Relaxed surfaces of SrNi4O8 (R-3m)

Miller indices refer to the conventional cell with roughly a = 5.7 Å, c = 17.9 Å. A slab's termination, or an adsorbate's site, needn't be the most stable one. Unless it was free, the lattice is the bulk crystal's, which may come from another functional.

A (0001) slab with H added as an adsorbate (1 H, 16 Ni, 32 O and 4 Sr atoms, net moment 1 μB), relaxed in r2SCAN with the first 35 atoms held:
53
Lattice="5.6634 0 0 0 9.8069 0 0 0 27.3106" pbc="T T F"
Sr 0 0.256 6.765
O 0 8.378 8.32
O 2.832 8.415 8.329
O 1.355 0.907 8.47
O 4.308 0.907 8.47
O 1.405 5.692 8.524
O 4.258 5.692 8.524
O 0 3.316 8.56
O 2.832 3.422 8.559
Ni 0 6.567 9.403
Ni 2.832 6.576 9.352
Ni 1.421 9.069 9.367
Ni 4.243 9.069 9.367
Ni 0 1.72 9.517
Ni 2.832 1.733 9.542
Ni 1.419 4.139 9.516
Ni 4.244 4.139 9.516
O 1.429 7.462 10.271
O 4.234 7.462 10.271
O 0 0.015 10.38
O 2.832 9.726 10.391
O 1.322 2.539 10.517
O 4.342 2.539 10.517
O 0 4.883 10.511
O 2.832 4.863 10.494
Sr 2.832 8.057 12.326
Sr 0 3.38 12.484
O 0 6.574 14.317
O 2.832 6.554 14.3
O 1.51 8.898 14.294
O 4.153 8.898 14.294
O 2.832 1.614 14.431
O 0 1.71 14.42
O 1.403 3.975 14.539
O 4.261 3.975 14.539
Ni 0.002 9.748 15.246
Ni 1.459 7.284 15.283
Ni 4.258 7.297 15.31
Ni 2.833 9.717 15.302
Ni 1.412 2.37 15.446
Ni 4.255 2.369 15.446
Ni 2.845 4.869 15.409
Ni 0.008 4.861 15.455
O 1.445 5.746 16.298
O 4.256 5.731 16.308
O 2.83 8.123 16.267
O 1.48 0.724 16.353
O 4.189 0.718 16.352
O 0.13 8.039 16.388
O 0.001 3.026 16.489
O 2.835 3.075 16.486
H 0.191 7.637 17.26
Sr 2.834 1.418 18.035

A (0001) slab with H added as an adsorbate (1 H, 16 Ni, 32 O and 4 Sr atoms, net moment 1 μB), relaxed in r2SCAN with the first 35 atoms held:
53
Lattice="5.6634 0 0 0 9.8069 0 0 0 27.3106" pbc="T T F"
Sr 0 0.256 6.765
O 0 8.378 8.32
O 2.832 8.415 8.329
O 1.355 0.907 8.47
O 4.308 0.907 8.47
O 1.405 5.692 8.524
O 4.258 5.692 8.524
O 0 3.316 8.56
O 2.832 3.422 8.559
Ni 0 6.567 9.403
Ni 2.832 6.576 9.352
Ni 1.421 9.069 9.367
Ni 4.243 9.069 9.367
Ni 0 1.72 9.517
Ni 2.832 1.733 9.542
Ni 1.419 4.139 9.516
Ni 4.244 4.139 9.516
O 1.429 7.462 10.271
O 4.234 7.462 10.271
O 0 0.015 10.38
O 2.832 9.726 10.391
O 1.322 2.539 10.517
O 4.342 2.539 10.517
O 0 4.883 10.511
O 2.832 4.863 10.494
Sr 2.832 8.057 12.326
Sr 0 3.38 12.484
O 0 6.574 14.317
O 2.832 6.554 14.3
O 1.51 8.898 14.294
O 4.153 8.898 14.294
O 2.832 1.614 14.431
O 0 1.71 14.42
O 1.403 3.975 14.539
O 4.261 3.975 14.539
Ni 1.412 7.348 15.278
Ni 4.263 7.305 15.307
Ni 2.838 9.729 15.298
Ni 5.661 9.733 15.26
Ni 1.408 2.379 15.44
Ni 4.256 2.381 15.438
Ni 2.857 4.881 15.449
Ni 5.638 4.857 15.441
O 1.482 0.723 16.35
O 4.181 0.719 16.347
O 4.334 5.783 16.342
O 0.011 8.05 16.257
O 2.832 8.129 16.257
O 1.329 5.835 16.404
O 5.661 3.043 16.482
O 2.83 3.082 16.493
H 0.95 6.195 17.217
Sr 2.836 1.399 18.033

A (0001) slab with H added as an adsorbate (1 H, 16 Ni, 32 O and 4 Sr atoms, net moment 1 μB), relaxed in r2SCAN with the first 35 atoms held:
53
Lattice="5.6634 0 0 0 9.8069 0 0 0 27.3106" pbc="T T F"
Sr 0 0.256 6.765
O 0 8.378 8.32
O 2.832 8.415 8.329
O 1.355 0.907 8.47
O 4.308 0.907 8.47
O 1.405 5.692 8.524
O 4.258 5.692 8.524
O 0 3.316 8.56
O 2.832 3.422 8.559
Ni 0 6.567 9.403
Ni 2.832 6.576 9.352
Ni 1.421 9.069 9.367
Ni 4.243 9.069 9.367
Ni 0 1.72 9.517
Ni 2.832 1.733 9.542
Ni 1.419 4.139 9.516
Ni 4.244 4.139 9.516
O 1.429 7.462 10.271
O 4.234 7.462 10.271
O 0 0.015 10.38
O 2.832 9.726 10.391
O 1.322 2.539 10.517
O 4.342 2.539 10.517
O 0 4.883 10.511
O 2.832 4.863 10.494
Sr 2.832 8.057 12.326
Sr 0 3.38 12.484
O 0 6.574 14.317
O 2.832 6.554 14.3
O 1.51 8.898 14.294
O 4.153 8.898 14.294
O 2.832 1.614 14.431
O 0 1.71 14.42
O 1.403 3.975 14.539
O 4.261 3.975 14.539
Ni 1.422 7.322 15.281
Ni 4.244 7.321 15.282
Ni 0.003 9.764 15.267
Ni 2.83 9.759 15.297
Ni 1.43 2.378 15.442
Ni 4.241 2.377 15.45
Ni 0.008 4.902 15.395
Ni 2.835 4.863 15.424
O 2.833 8.12 16.229
O 0.002 8.16 16.176
O 1.486 0.732 16.319
O 4.177 0.723 16.309
O 1.408 5.756 16.272
O 4.262 5.757 16.274
O 2.821 3.082 16.488
Sr 2.964 1.489 18.303
O 5.138 2.095 18.907
H 5.34 2.993 19.184

A (0001) slab (16 Ni, 32 O and 4 Sr atoms), relaxed in HSE06+D4 with the first 35 atoms held:
52
Lattice="5.6634 0 0 0 9.8069 0 0 0 27.3106" pbc="T T F"
Sr 0 0.256 6.765
O 0 8.378 8.32
O 2.832 8.415 8.329
O 1.355 0.907 8.47
O 4.308 0.907 8.47
O 1.405 5.692 8.524
O 4.258 5.692 8.524
O 0 3.316 8.56
O 2.832 3.422 8.559
Ni 0 6.567 9.403
Ni 2.832 6.576 9.352
Ni 1.421 9.069 9.367
Ni 4.243 9.069 9.367
Ni 0 1.72 9.517
Ni 2.832 1.733 9.542
Ni 1.419 4.139 9.516
Ni 4.244 4.139 9.516
O 1.429 7.462 10.271
O 4.234 7.462 10.271
O 0 0.015 10.38
O 2.832 9.726 10.391
O 1.322 2.539 10.517
O 4.342 2.539 10.517
O 0 4.883 10.511
O 2.832 4.863 10.494
Sr 2.832 8.057 12.326
Sr 0 3.38 12.484
O 0 6.574 14.317
O 2.832 6.554 14.3
O 1.51 8.898 14.294
O 4.153 8.898 14.294
O 2.832 1.614 14.431
O 0 1.71 14.42
O 1.403 3.975 14.539
O 4.261 3.975 14.539
Ni 1.408 7.296 15.278
Ni 4.255 7.296 15.278
Ni 0 9.705 15.276
Ni 2.832 9.713 15.275
Ni 1.41 2.361 15.426
Ni 4.253 2.361 15.426
Ni 0 4.859 15.447
Ni 2.832 4.87 15.392
O 0 7.978 16.236
O 2.832 8.133 16.215
O 1.5 0.734 16.32
O 4.164 0.734 16.32
O 1.429 5.745 16.258
O 4.234 5.745 16.258
O 0 2.993 16.453
O 2.832 3.044 16.459
Sr 2.832 1.377 18.018

A (0001) slab with H added as an adsorbate (1 H, 16 Ni, 32 O and 4 Sr atoms, net moment 1 μB), relaxed in HSE06+D4 with the first 35 atoms held:
53
Lattice="5.6634 0 0 0 9.8069 0 0 0 27.3106" pbc="T T F"
Sr 0 0.256 6.765
O 0 8.378 8.32
O 2.832 8.415 8.329
O 1.355 0.907 8.47
O 4.308 0.907 8.47
O 1.405 5.692 8.524
O 4.258 5.692 8.524
O 0 3.316 8.56
O 2.832 3.422 8.559
Ni 0 6.567 9.403
Ni 2.832 6.576 9.352
Ni 1.421 9.069 9.367
Ni 4.243 9.069 9.367
Ni 0 1.72 9.517
Ni 2.832 1.733 9.542
Ni 1.419 4.139 9.516
Ni 4.244 4.139 9.516
O 1.429 7.462 10.271
O 4.234 7.462 10.271
O 0 0.015 10.38
O 2.832 9.726 10.391
O 1.322 2.539 10.517
O 4.342 2.539 10.517
O 0 4.883 10.511
O 2.832 4.863 10.494
Sr 2.832 8.057 12.326
Sr 0 3.38 12.484
O 0 6.574 14.317
O 2.832 6.554 14.3
O 1.51 8.898 14.294
O 4.153 8.898 14.294
O 2.832 1.614 14.431
O 0 1.71 14.42
O 1.403 3.975 14.539
O 4.261 3.975 14.539
Ni 1.466 7.284 15.268
Ni 4.273 7.305 15.31
Ni 0.005 9.734 15.263
Ni 2.834 9.713 15.279
Ni 1.411 2.367 15.426
Ni 4.255 2.365 15.426
Ni 0.01 4.867 15.441
Ni 2.851 4.877 15.391
O 2.834 8.148 16.238
O 1.496 0.744 16.324
O 4.171 0.73 16.325
O 4.262 5.724 16.285
O 1.457 5.754 16.269
O 0.173 8.038 16.402
O 0.001 2.993 16.457
O 2.834 3.05 16.456
H 0.275 7.619 17.256
Sr 2.832 1.402 18.002
